Relaxed crystal structures

Cs4Te3Se2S (P1), relaxed in r2SCAN+rVV10:
{"group": "P1", "cell": {"a": 7.099, "b": 8.341, "c": 7.085, "alpha": 89.74, "beta": 110.21, "gamma": 90.13}, "sites": [["Cs", "1a", 0.437, 0.136, 0.585], ["Cs", "1a", 0.5749, 0.6096, 0.4271], ["Cs", "1a", 0.1295, 0.3362, 0.9207], ["Cs", "1a", 0.9042, 0.8104, 0.0853], ["Te", "1a", 0.2543, 0.7746, 0.7948], ["Te", "1a", 0.9301, 0.967, 0.5851], ["Se", "1a", 0.4298, 0.9608, 0.0906], ["Te", "1a", 0.7894, 0.2741, 0.2102], ["S", "1a", 0.614, 0.4538, 0.9345], ["Se", "1a", 0.0776, 0.4611, 0.4113]]}

Rb4Te3S3 (P1), relaxed in r2SCAN+rVV10:
{"group": "P1", "cell": {"a": 6.718, "b": 7.957, "c": 6.7, "alpha": 89.91, "beta": 108.06, "gamma": 89.96}, "sites": [["Rb", "1a", 0.437, 0.136, 0.585], ["Rb", "1a", 0.5812, 0.6107, 0.4344], ["Rb", "1a", 0.1487, 0.333, 0.9271], ["Rb", "1a", 0.9192, 0.8044, 0.1141], ["Te", "1a", 0.2788, 0.7671, 0.8188], ["Te", "1a", 0.9342, 0.9651, 0.6133], ["S", "1a", 0.4431, 0.9537, 0.1072], ["Te", "1a", 0.8121, 0.2678, 0.2302], ["S", "1a", 0.6358, 0.4532, 0.9355], ["S", "1a", 0.0957, 0.4552, 0.4156]]}

Cs4Te3S3 (P1), relaxed in r2SCAN:
{"group": "P1", "cell": {"a": 7.09, "b": 8.445, "c": 7.102, "alpha": 89.19, "beta": 109.86, "gamma": 89.53}, "sites": [["Cs", "1a", 0.437, 0.136, 0.585], ["Cs", "1a", 0.5736, 0.611, 0.436], ["Cs", "1a", 0.1393, 0.3351, 0.9257], ["Cs", "1a", 0.9084, 0.8073, 0.1075], ["Te", "1a", 0.2725, 0.7811, 0.8255], ["Te", "1a", 0.9398, 0.9632, 0.6087], ["S", "1a", 0.4315, 0.952, 0.1007], ["Te", "1a", 0.8073, 0.2796, 0.2289], ["S", "1a", 0.6295, 0.4508, 0.9451], ["S", "1a", 0.0768, 0.451, 0.4118]]}

Cs2Te2S (Pnma), relaxed in r2SCAN+rVV10:
{"group": "Pnma", "cell": {"a": 16.266, "b": 10.696, "c": 4.496}, "sites": [["Cs", "8d", 0.1106, 0.0476, 0.2114], ["Te", "4c", 0.2563, 0.25, 0.7533], ["Te", "4c", 0.3903, 0.25, 0.1517], ["S", "4c", 0.0051, 0.25, 0.7063]]}

Cs2Te2S (Pnma), relaxed in HSEsol:
{"group": "Pnma", "cell": {"a": 16.024, "b": 10.665, "c": 4.54}, "sites": [["Cs", "8d", 0.1114, 0.046, 0.2089], ["Te", "4c", 0.2569, 0.25, 0.7597], ["Te", "4c", 0.3917, 0.25, 0.1421], ["S", "4c", 0.0081, 0.25, 0.6991]]}

Cs2Te2S (Pnma), relaxed in r2SCAN:
{"group": "Pnma", "cell": {"a": 16.194, "b": 10.855, "c": 4.768}, "sites": [["Cs", "8d", 0.1361, 0.0439, 0.2115], ["S", "4c", 0.2486, 0.25, 0.7889], ["Te", "4c", 0.3603, 0.25, 0.131], ["Te", "4c", 1.0008, 0.25, 0.7078]]}
